Relaxed structures from a DFT study of gaseous GaBr3(thf); name: tribromo(tetrahydrofuran)gallium

They can include metastable forms and fragments. An ion may have rearranged or come apart. Learned potentials proposed many of the starting structures.

The neutral form of GaBr3(thf) (3 Br, 4 C, 1 Ga, 8 H and 1 O atoms, singlet), relaxed in ωB97X-D3(BJ):
17
pbc="F F F"
Ga -1.42 2.019 0.094
Br 0.24 2.914 -1.226
Br -3.39 1.554 -0.965
Br -1.498 2.794 2.241
C 0.528 -1.643 -0.547
C 1.52 -0.728 0.178
C 0.614 0.089 1.085
O -0.65 0.187 0.35
C -0.644 -0.71 -0.806
H 0.928 -2.062 -1.481
H 0.221 -2.478 0.103
H 2.283 -1.277 0.747
H 2.029 -0.066 -0.541
H 0.389 -0.41 2.038
H 0.974 1.108 1.282
H -0.497 -0.098 -1.709
H -1.628 -1.193 -0.844

The cation of GaBr3(thf) (3 Br, 4 C, 1 Ga, 8 H and 1 O atoms, charge +1, doublet), relaxed in ωB97X-D3(BJ):
17
pbc="F F F"
Ga -1.418 1.996 0.292
Br -1.624 2.912 -1.871
Br -3.566 1.322 -0.418
Br -0.962 3.103 2.164
C 0.515 -1.629 -0.571
C 1.511 -1.018 0.42
C 0.685 0.026 1.148
O -0.282 0.476 0.112
C -0.26 -0.422 -1.065
H 1.005 -2.156 -1.4
H -0.159 -2.338 -0.064
H 1.925 -1.757 1.12
H 2.351 -0.543 -0.111
H 0.093 -0.386 1.977
H 1.24 0.911 1.483
H 0.251 0.123 -1.872
H -1.303 -0.621 -1.343

The anion of GaBr3(thf) (3 Br, 4 C, 1 Ga, 8 H and 1 O atoms, charge -1, doublet), relaxed in ωB97X-D3(BJ):
17
pbc="F F F"
Ga -0.89 3.251 -0.931
Br -0.687 1.344 -2.386
Br -1.064 5.202 -2.306
Br 1.159 3.414 0.312
C 0.514 -1.659 -0.404
C 1.097 -0.506 0.445
C -0.053 -0.15 1.4
O -0.863 -1.325 1.48
C -0.912 -1.818 0.146
H 0.506 -1.418 -1.477
H 1.091 -2.588 -0.262
H 1.984 -0.837 1.008
H 1.383 0.363 -0.164
H 0.27 0.112 2.418
H -0.646 0.689 0.993
H -1.621 -1.215 -0.452
H -1.268 -2.859 0.181

The neutral form of GaBr2(thf) (2 Br, 4 C, 1 Ga, 8 H and 1 O atoms, doublet), relaxed in ωB97X-D3(BJ):
16
pbc="F F F"
Ga -2.627 -0.135 -0.182
Br -2.056 1.662 -1.586
Br -3.277 0.514 1.964
C 1.019 0.75 0.488
C 1.212 0.094 -0.897
C 0.166 -1.031 -0.943
O -0.685 -0.831 0.216
C 0.155 -0.249 1.246
H 1.969 0.942 1.007
H 0.48 1.703 0.389
H 2.224 -0.32 -1.017
H 1.043 0.822 -1.702
H 0.617 -2.031 -0.848
H -0.478 -1.005 -1.832
H -0.506 0.183 2.006
H 0.745 -1.068 1.691

The cation of GaBr2(thf) (2 Br, 4 C, 1 Ga, 8 H and 1 O atoms, charge +1, singlet), relaxed in ωB97X-D3(BJ):
16
pbc="F F F"
Ga -2.484 -0.151 0.906
Br -3.877 -0.578 -0.751
Br -2.547 0.196 3.085
C 1.566 0.554 0.073
C 1.201 -0.383 -1.083
C -0.31 -0.272 -1.159
O -0.706 -0.046 0.261
C 0.484 0.278 1.099
H 2.564 0.353 0.486
H 1.534 1.606 -0.248
H 1.501 -1.419 -0.861
H 1.667 -0.09 -2.034
H -0.83 -1.175 -1.501
H -0.657 0.604 -1.724
H 0.211 1.131 1.734
H 0.683 -0.608 1.718

The anion of GaBr2(thf) (2 Br, 4 C, 1 Ga, 8 H and 1 O atoms, charge -1, singlet), relaxed in ωB97X-D3(BJ):
16
pbc="F F F"
Ga -2.964 -0.528 -0.582
Br -1.914 1.166 -2.226
Br -3.18 1.068 1.414
C 0.673 0.864 0.598
C 1.236 0.259 -0.701
C 0.502 -1.094 -0.82
O -0.419 -1.162 0.271
C 0.115 -0.357 1.32
H 1.43 1.402 1.192
H -0.157 1.549 0.372
H 2.327 0.107 -0.637
H 1.02 0.901 -1.566
H 1.207 -1.946 -0.752
H -0.081 -1.182 -1.748
H -0.705 -0.127 2.013
H 0.911 -0.92 1.852
